Relaxed crystal structures

TaSe4 (P4/mcc), relaxed in PBEsol:
{"group": "P4/mcc", "cell": {"a": 5.886, "c": 6.352}, "sites": [["Ta", "2a", 0, 0, 0.25], ["Se", "8m", 0.1386, 0.3349, 0]]}
